Relaxed structures: P6322 Ni3N(0001) on P42/mnm SnO2(100)

4 cells of Ni3N(0001) on 5 of SnO2(100), with [11-20] along [010]; the film is strained by +4.0% and +1.2% in the plane and −2.8% along its normal. The learned potential PET-MAD placed the film on the substrate, for up to three pairs of terminations. DFT then relaxed up to 6 Å on each side of the interface, with the rest of the substrate held and the rest of the film rigid, and the same atoms of each slab alone.

The interface (24 N, 72 Ni, 80 O and 40 Sn atoms), relaxed in r2SCAN+rVV10:
216
Lattice="0 4.7519 0 -16.0241 0 0 0 0 44.8" pbc="T T F"
O -12.82 1.725 6.897
O -9.615 1.725 6.897
O -6.41 1.725 6.897
O -3.206 1.725 6.897
O -0.001 1.725 6.897
Sn -14.423 2.321 7.931
Sn -11.218 2.321 7.931
Sn -8.013 2.321 7.931
Sn -4.808 2.321 7.931
Sn -1.603 2.321 7.931
O -12.819 3.425 8.791
O -9.614 3.425 8.791
O -6.41 3.425 8.791
O -3.205 3.425 8.791
O 0 3.425 8.791
O -14.423 0.973 9.448
O -11.218 0.973 9.448
O -8.013 0.973 9.448
O -4.809 0.973 9.448
O -1.604 0.973 9.448
Sn -12.821 0.005 10.333
Sn -9.616 0.005 10.333
Sn -6.411 0.005 10.333
Sn -3.206 0.005 10.333
Sn -0.001 0.005 10.333
O -14.423 3.822 11.241
O -11.218 3.822 11.241
O -8.013 3.822 11.241
O -4.809 3.822 11.241
O -1.604 3.822 11.241
O -12.819 1.451 11.792
O -9.614 1.451 11.792
O -6.41 1.451 11.792
O -3.205 1.451 11.792
O 0 1.451 11.792
Sn -14.422 2.376 12.705
Sn -11.217 2.376 12.705
Sn -8.012 2.376 12.705
Sn -4.807 2.376 12.705
Sn -1.602 2.376 12.705
O -12.819 3.3 13.629
O -9.614 3.3 13.629
O -6.41 3.3 13.629
O -3.205 3.3 13.629
O 0 3.3 13.629
O -14.422 0.923 14.158
O -11.217 0.923 14.158
O -8.012 0.923 14.158
O -4.807 0.923 14.158
O -1.602 0.923 14.158
Sn -12.819 0 15.081
Sn -9.614 0 15.081
Sn -6.41 0 15.081
Sn -3.205 0 15.081
Sn 0 0 15.081
O -14.422 3.828 16.005
O -11.217 3.828 16.005
O -8.012 3.828 16.005
O -4.807 3.828 16.005
O -1.602 3.828 16.005
O -12.819 1.452 16.534
O -9.614 1.452 16.534
O -6.41 1.452 16.534
O -3.205 1.452 16.534
O 0 1.452 16.534
Sn -14.422 2.376 17.457
Sn -11.217 2.376 17.457
Sn -8.012 2.376 17.457
Sn -4.807 2.376 17.457
Sn -1.602 2.376 17.457
O -12.819 3.3 18.381
O -9.614 3.3 18.381
O -6.41 3.3 18.381
O -3.205 3.3 18.381
O 0 3.3 18.381
O -14.422 0.923 18.91
O -11.217 0.923 18.91
O -8.012 0.923 18.91
O -4.807 0.923 18.91
O -1.602 0.923 18.91
Sn -12.819 0 19.833
Sn -9.614 0 19.833
Sn -6.41 0 19.833
Sn -3.205 0 19.833
Sn 0 0 19.833
O -11.214 3.821 20.727
O -8.008 3.825 20.749
O -14.427 3.832 20.757
O -4.802 3.841 20.78
O -1.606 3.84 20.766
O -12.833 1.438 21.291
O -9.61 1.429 21.293
O -16.012 1.473 21.271
O -6.396 1.455 21.293
O -3.215 1.463 21.303
Sn -14.425 2.391 22.22
Sn -11.224 2.373 22.16
Sn -8.001 2.369 22.193
Sn -4.809 2.395 22.239
Sn -1.589 2.375 22.201
O -12.793 3.332 23.064
O -9.622 3.296 23.067
O -6.432 3.309 23.151
O -3.174 3.265 23.213
O -0.009 3.299 23.16
O -1.559 0.847 23.584
O -11.236 0.927 23.64
O -14.435 0.919 23.674
O -8.015 0.925 23.675
O -4.827 0.912 23.683
Sn -3.186 0.074 24.549
Sn -9.65 4.728 24.495
Sn -12.826 4.745 24.565
Sn -15.98 4.716 24.656
Sn -6.438 4.726 24.657
O -14.271 3.48 25.332
O -4.899 3.509 25.47
O -11.163 3.555 25.454
O -8.152 3.656 25.547
O -1.177 2.789 25.814
Ni -10.803 2.179 26.734
Ni -1.5 4.412 26.66
Ni -2.491 1.979 26.837
Ni -13.389 2.131 26.777
Ni -9.073 0.017 26.918
Ni -15.985 1.831 26.901
Ni -7.908 2.221 26.873
Ni -5.214 2.203 26.88
Ni -3.984 4.475 26.863
Ni -11.999 4.612 26.938
Ni -14.518 4.532 26.971
Ni -6.528 0.119 27.164
N -10.547 0.717 27.764
N -14.708 2.864 27.833
N -6.579 3.103 27.788
N -2.701 0.512 27.903
Ni -12.009 1.366 28.844
Ni -14.626 1.313 28.884
Ni -1.314 1.294 28.947
Ni -3.988 1.405 28.889
Ni -9.251 1.47 28.887
Ni -16 3.738 28.858
Ni -13.283 3.67 28.938
Ni -2.632 3.683 28.901
Ni -7.93 3.796 28.934
Ni -10.566 3.852 28.854
Ni -6.597 1.58 28.976
Ni -5.257 3.798 28.967
N -13.287 0.537 29.921
N -1.27 2.915 29.918
N -9.31 3.007 29.925
N -5.303 0.641 29.97
Ni -15.952 2.138 30.947
Ni -13.285 2.146 30.946
Ni -10.656 2.179 30.932
Ni -14.656 4.532 30.948
Ni -11.938 4.535 30.941
Ni -7.973 2.198 30.979
Ni -5.226 2.227 30.983
Ni -2.624 2.167 30.964
Ni -1.271 4.505 30.954
Ni -9.262 4.588 30.951
Ni -6.64 4.583 30.978
Ni -3.943 4.554 30.957
N -10.613 0.591 31.98
N -2.6 0.591 31.98
N -14.619 2.967 31.98
N -6.606 2.967 31.98
Ni -14.644 1.378 33.001
Ni -11.951 1.401 33.006
Ni -9.269 1.387 33.013
Ni -6.632 1.378 33.001
Ni -3.939 1.401 33.006
Ni -1.256 1.387 33.013
Ni -15.957 3.777 33.006
Ni -13.275 3.763 33.013
Ni -10.638 3.755 33.001
Ni -7.945 3.777 33.006
Ni -5.263 3.763 33.013
Ni -2.626 3.755 33.001
N -13.294 0.598 34.031
N -5.282 0.598 34.031
N -9.288 2.973 34.031
N -1.276 2.973 34.031
Ni -15.943 2.164 35.036
Ni -13.275 2.2 35.03
Ni -10.644 2.176 35.047
Ni -7.931 2.164 35.036
Ni -5.263 2.2 35.03
Ni -2.632 2.176 35.047
Ni -11.936 4.54 35.036
Ni -3.925 4.54 35.036
Ni -14.65 4.552 35.047
Ni -9.269 4.576 35.03
Ni -6.638 4.552 35.047
Ni -1.257 4.576 35.03
N -10.611 0.6 36.103
N -2.599 0.6 36.103
N -14.617 2.976 36.103
N -6.605 2.976 36.103
Ni -14.621 1.367 37.092
Ni -11.985 1.39 37.102
Ni -9.243 1.396 37.099
Ni -6.609 1.367 37.092
Ni -3.973 1.39 37.102
Ni -1.231 1.396 37.099
Ni -10.615 3.743 37.092
Ni -2.603 3.743 37.092
Ni -15.991 3.766 37.102
Ni -13.249 3.772 37.099
Ni -7.979 3.766 37.102
Ni -5.237 3.772 37.099
N -13.3 0.566 37.914
N -5.288 0.566 37.914
N -9.294 2.942 37.914
N -1.282 2.942 37.914

The strained slab of P6322 Ni3N(0001) alone (24 N and 72 Ni atoms), relaxed in r2SCAN+rVV10:
96
Lattice="0 4.7519 0 -16.0241 0 0 0 0 24" pbc="T T F"
Ni -15.999 2.13 6.523
Ni -7.987 2.13 6.523
Ni -13.201 2.193 6.528
Ni -5.189 2.193 6.528
Ni -10.627 2.287 6.535
Ni -2.615 2.286 6.535
Ni -11.993 4.506 6.522
Ni -3.98 4.506 6.523
Ni -9.195 4.569 6.528
Ni -1.183 4.569 6.528
Ni -14.633 4.663 6.535
Ni -6.621 4.662 6.535
N -10.612 0.636 7.247
N -2.6 0.636 7.248
N -14.618 3.013 7.247
N -6.606 3.012 7.248
Ni -14.635 1.407 8.476
Ni -11.938 1.395 8.474
Ni -9.275 1.388 8.485
Ni -6.622 1.407 8.476
Ni -3.926 1.395 8.474
Ni -1.263 1.388 8.486
Ni -15.944 3.771 8.474
Ni -13.281 3.764 8.485
Ni -10.629 3.783 8.476
Ni -7.932 3.771 8.474
Ni -5.269 3.764 8.485
Ni -2.616 3.783 8.476
N -13.295 0.607 9.477
N -5.282 0.607 9.477
N -9.289 2.983 9.477
N -1.276 2.983 9.477
Ni -15.951 2.179 10.514
Ni -13.265 2.203 10.507
Ni -10.634 2.189 10.518
Ni -7.939 2.179 10.514
Ni -5.253 2.203 10.507
Ni -2.622 2.189 10.519
Ni -14.64 4.565 10.519
Ni -11.945 4.556 10.514
Ni -9.259 4.579 10.507
Ni -6.628 4.565 10.519
Ni -3.933 4.555 10.514
Ni -1.247 4.579 10.507
N -10.606 0.605 11.533
N -2.594 0.605 11.533
N -14.613 2.981 11.533
N -6.6 2.981 11.533
Ni -14.638 1.392 12.554
Ni -11.945 1.415 12.559
Ni -9.262 1.401 12.566
Ni -6.626 1.392 12.554
Ni -3.933 1.415 12.559
Ni -1.25 1.401 12.566
Ni -15.951 3.791 12.559
Ni -13.268 3.777 12.566
Ni -10.632 3.768 12.554
Ni -7.939 3.791 12.559
Ni -5.256 3.777 12.566
Ni -2.62 3.768 12.554
N -13.288 0.611 13.584
N -5.276 0.611 13.584
N -9.282 2.987 13.584
N -1.27 2.987 13.584
Ni -15.937 2.178 14.589
Ni -13.269 2.214 14.583
Ni -10.638 2.19 14.601
Ni -7.924 2.178 14.589
Ni -5.257 2.214 14.583
Ni -2.626 2.19 14.601
Ni -14.644 4.566 14.601
Ni -11.93 4.554 14.589
Ni -9.263 4.59 14.583
Ni -6.632 4.566 14.601
Ni -3.918 4.554 14.589
Ni -1.251 4.59 14.583
N -10.605 0.614 15.657
N -2.592 0.614 15.657
N -14.611 2.99 15.657
N -6.599 2.99 15.657
Ni -14.615 1.381 16.645
Ni -6.603 1.381 16.645
Ni -10.609 3.757 16.645
Ni -2.597 3.757 16.645
Ni -11.979 1.404 16.655
Ni -9.237 1.41 16.652
Ni -3.967 1.404 16.655
Ni -1.225 1.41 16.652
Ni -15.985 3.78 16.655
Ni -13.243 3.786 16.652
Ni -7.973 3.78 16.655
Ni -5.231 3.786 16.652
N -13.294 0.58 17.467
N -5.282 0.58 17.467
N -9.288 2.956 17.467
N -1.276 2.956 17.467

The interface (24 N, 72 Ni, 80 O and 40 Sn atoms), relaxed in r2SCAN+rVV10:
216
Lattice="0 4.7519 0 -16.0241 0 0 0 0 44.8" pbc="T T F"
O -12.82 1.725 6.997
O -9.615 1.725 6.997
O -6.41 1.725 6.997
O -3.206 1.725 6.997
O -0.001 1.725 6.997
Sn -14.423 2.321 8.031
Sn -11.218 2.321 8.031
Sn -8.013 2.321 8.031
Sn -4.808 2.321 8.031
Sn -1.603 2.321 8.031
O -12.819 3.425 8.89
O -9.614 3.425 8.89
O -6.41 3.425 8.89
O -3.205 3.425 8.89
O 0 3.425 8.89
O -14.423 0.973 9.548
O -11.218 0.973 9.548
O -8.013 0.973 9.548
O -4.809 0.973 9.548
O -1.604 0.973 9.548
Sn -12.821 0.005 10.432
Sn -9.616 0.005 10.432
Sn -6.411 0.005 10.432
Sn -3.206 0.005 10.432
Sn -0.001 0.005 10.432
O -14.423 3.822 11.34
O -11.218 3.822 11.34
O -8.013 3.822 11.34
O -4.809 3.822 11.34
O -1.604 3.822 11.34
O -12.819 1.451 11.892
O -9.614 1.451 11.892
O -6.41 1.451 11.892
O -3.205 1.451 11.892
O 0 1.451 11.892
Sn -14.422 2.376 12.805
Sn -11.217 2.376 12.805
Sn -8.012 2.376 12.805
Sn -4.807 2.376 12.805
Sn -1.602 2.376 12.805
O -12.819 3.3 13.728
O -9.614 3.3 13.728
O -6.41 3.3 13.728
O -3.205 3.3 13.728
O 0 3.3 13.728
O -14.422 0.923 14.257
O -11.217 0.923 14.257
O -8.012 0.923 14.257
O -4.807 0.923 14.257
O -1.602 0.923 14.257
Sn -12.819 0 15.18
Sn -9.614 0 15.18
Sn -6.41 0 15.18
Sn -3.205 0 15.18
Sn 0 0 15.18
O -14.422 3.828 16.104
O -11.217 3.828 16.104
O -8.012 3.828 16.104
O -4.807 3.828 16.104
O -1.602 3.828 16.104
O -12.819 1.452 16.633
O -9.614 1.452 16.633
O -6.41 1.452 16.633
O -3.205 1.452 16.633
O 0 1.452 16.633
Sn -14.422 2.376 17.556
Sn -11.217 2.376 17.556
Sn -8.012 2.376 17.556
Sn -4.807 2.376 17.556
Sn -1.602 2.376 17.556
O -12.819 3.3 18.48
O -9.614 3.3 18.48
O -6.41 3.3 18.48
O -3.205 3.3 18.48
O 0 3.3 18.48
O -14.422 0.923 19.009
O -11.217 0.923 19.009
O -8.012 0.923 19.009
O -4.807 0.923 19.009
O -1.602 0.923 19.009
Sn -12.819 0 19.932
Sn -9.614 0 19.932
Sn -6.41 0 19.932
Sn -3.205 0 19.932
Sn 0 0 19.932
O -14.412 3.81 20.831
O -11.21 3.816 20.844
O -8.008 3.821 20.829
O -4.812 3.82 20.845
O -1.616 3.81 20.821
O -12.809 1.44 21.399
O -9.61 1.42 21.417
O -6.401 1.429 21.417
O -3.216 1.44 21.409
O 0 1.41 21.429
Sn -14.41 2.394 22.315
Sn -11.213 2.365 22.31
Sn -8.004 2.392 22.277
Sn -4.807 2.388 22.317
Sn -1.614 2.393 22.299
O -0.016 3.389 23.09
O -12.779 3.35 23.187
O -9.596 3.347 23.16
O -6.418 3.362 23.186
O -3.227 3.361 23.197
O -14.346 0.991 23.804
O -8.009 1.046 23.818
O -1.651 1.009 23.826
O -11.215 1.009 23.89
O -4.805 1.045 23.892
Sn -16.011 0.073 24.57
Sn -9.606 4.736 24.627
Sn -6.41 0.007 24.664
Sn -3.203 4.692 24.746
Sn -12.815 4.631 24.765
O -14.543 3.598 25.355
O -1.494 3.594 25.439
O -11.076 3.738 25.601
O -8.008 4.011 25.633
O -4.912 3.836 25.655
N -15.904 1.131 26.482
Ni -15.807 2.884 26.537
N -13.002 0.609 26.725
N -2.989 0.518 26.81
N -7.861 1.818 26.997
Ni -1.915 3.751 27.323
Ni -8.091 3.511 27.494
Ni -10.639 3.904 27.477
Ni -4.55 4.282 27.531
Ni -14.475 1.304 27.597
Ni -1.28 1.306 27.623
Ni -6.301 1.525 27.65
Ni -9.418 1.431 27.668
Ni -11.872 1.587 27.711
Ni -3.753 1.803 27.782
Ni -13.216 3.942 27.814
N -5.148 2.77 28.405
N -9.312 4.581 28.581
N -13.25 2.355 28.749
N -1.289 4.62 28.826
Ni -7.901 0.679 29.596
Ni -9.271 3.041 29.634
Ni -6.541 3.134 29.594
Ni -10.594 0.646 29.689
Ni -15.935 0.669 29.719
Ni -5.239 0.734 29.707
Ni -1.279 3.016 29.65
Ni -14.671 3.081 29.667
Ni -3.915 3.231 29.721
Ni -2.572 0.738 29.758
Ni -13.25 0.768 29.782
Ni -11.878 3.096 29.755
N -7.887 2.295 30.63
N -15.948 2.284 30.719
N -11.925 4.683 30.779
N -3.952 4.747 30.784
Ni -9.212 1.495 31.711
Ni -6.567 1.523 31.697
Ni -3.877 1.584 31.744
Ni -15.923 3.872 31.734
Ni -7.91 3.878 31.681
Ni -14.609 1.502 31.759
Ni -11.869 1.527 31.761
Ni -1.256 1.521 31.773
Ni -13.292 3.888 31.753
Ni -10.567 3.853 31.756
Ni -5.294 3.904 31.765
Ni -2.587 3.892 31.763
N -13.247 2.304 32.77
N -5.235 2.304 32.77
N -9.241 4.68 32.77
N -1.229 4.68 32.77
Ni -15.905 0.711 33.797
Ni -13.276 0.717 33.779
Ni -10.581 0.737 33.787
Ni -7.892 0.711 33.797
Ni -5.264 0.717 33.779
Ni -2.568 0.737 33.787
Ni -14.586 3.113 33.787
Ni -11.899 3.087 33.797
Ni -9.27 3.092 33.779
Ni -6.574 3.113 33.787
Ni -3.886 3.087 33.797
Ni -1.258 3.092 33.779
N -15.932 2.305 34.806
N -7.92 2.305 34.806
N -11.926 4.681 34.806
N -3.914 4.681 34.806
Ni -14.582 1.521 35.819
Ni -11.917 1.516 35.809
Ni -9.254 1.507 35.825
Ni -6.57 1.521 35.819
Ni -3.905 1.516 35.809
Ni -1.242 1.507 35.825
Ni -15.923 3.892 35.809
Ni -13.26 3.883 35.825
Ni -10.576 3.897 35.819
Ni -7.911 3.892 35.809
Ni -5.247 3.883 35.825
Ni -2.564 3.897 35.819
N -13.248 2.288 37.001
N -5.236 2.288 37.001
N -9.242 4.664 37.001
N -1.23 4.664 37.001
Ni -13.275 0.641 37.753
Ni -5.263 0.641 37.753
Ni -15.838 0.723 37.762
Ni -7.825 0.723 37.762
Ni -10.623 0.784 37.766
Ni -2.611 0.784 37.766
Ni -9.269 3.017 37.753
Ni -1.256 3.017 37.753
Ni -11.832 3.099 37.762
Ni -3.82 3.099 37.762
Ni -14.629 3.16 37.766
Ni -6.617 3.16 37.766

The strained slab of P6322 Ni3N(0001) alone (24 N and 72 Ni atoms), relaxed in r2SCAN+rVV10:
96
Lattice="0 4.7519 0 -16.0241 0 0 0 0 24" pbc="T T F"
N -15.86 2.357 6.548
N -7.848 2.357 6.548
N -11.854 4.733 6.548
N -3.842 4.733 6.548
Ni -11.821 1.517 7.356
Ni -9.15 1.545 7.361
Ni -3.808 1.517 7.356
Ni -1.138 1.545 7.361
Ni -14.539 1.561 7.351
Ni -6.527 1.561 7.351
Ni -15.826 3.893 7.356
Ni -13.156 3.921 7.361
Ni -10.533 3.937 7.351
Ni -7.815 3.893 7.356
Ni -5.144 3.921 7.361
Ni -2.521 3.937 7.351
N -13.167 2.329 8.363
N -5.155 2.329 8.363
N -9.161 4.705 8.363
N -1.149 4.705 8.363
Ni -15.82 0.727 9.411
Ni -13.208 0.746 9.397
Ni -7.809 0.727 9.411
Ni -5.196 0.746 9.397
Ni -10.488 0.774 9.407
Ni -2.476 0.774 9.407
Ni -11.815 3.103 9.411
Ni -9.202 3.122 9.397
Ni -3.803 3.103 9.411
Ni -1.19 3.122 9.397
Ni -14.494 3.15 9.407
Ni -6.482 3.15 9.407
N -15.85 2.333 10.413
N -7.838 2.333 10.413
N -11.844 4.709 10.413
N -3.832 4.709 10.413
Ni -14.51 1.536 11.442
Ni -11.82 1.541 11.435
Ni -9.175 1.543 11.449
Ni -6.498 1.536 11.442
Ni -3.808 1.541 11.435
Ni -1.163 1.543 11.449
Ni -15.826 3.917 11.435
Ni -13.181 3.919 11.449
Ni -10.504 3.912 11.442
Ni -7.814 3.917 11.435
Ni -5.169 3.919 11.449
Ni -2.492 3.912 11.442
N -13.165 2.331 12.469
N -5.152 2.331 12.469
N -9.159 4.707 12.469
N -1.147 4.707 12.469
Ni -15.822 0.738 13.496
Ni -13.193 0.743 13.479
Ni -7.81 0.738 13.496
Ni -5.181 0.743 13.479
Ni -10.498 0.764 13.486
Ni -2.486 0.764 13.486
Ni -14.504 3.14 13.486
Ni -11.816 3.114 13.496
Ni -9.187 3.119 13.479
Ni -6.492 3.14 13.486
Ni -3.804 3.114 13.496
Ni -1.175 3.119 13.479
N -15.849 2.332 14.506
N -7.837 2.332 14.506
N -11.843 4.708 14.506
N -3.831 4.708 14.506
Ni -14.5 1.547 15.519
Ni -11.834 1.543 15.509
Ni -9.171 1.534 15.524
Ni -6.488 1.547 15.519
Ni -3.822 1.543 15.509
Ni -1.159 1.534 15.524
Ni -15.84 3.919 15.509
Ni -13.177 3.91 15.524
Ni -10.494 3.923 15.519
Ni -7.828 3.919 15.509
Ni -5.165 3.91 15.524
Ni -2.482 3.923 15.519
N -13.165 2.314 16.701
N -5.153 2.314 16.701
N -9.159 4.69 16.701
N -1.147 4.69 16.701
Ni -15.755 0.75 17.461
Ni -13.192 0.667 17.453
Ni -7.743 0.75 17.461
Ni -5.18 0.667 17.453
Ni -10.54 0.811 17.466
Ni -2.528 0.811 17.466
Ni -9.186 3.043 17.453
Ni -1.174 3.043 17.453
Ni -11.749 3.126 17.461
Ni -3.737 3.126 17.461
Ni -14.546 3.187 17.466
Ni -6.534 3.187 17.466
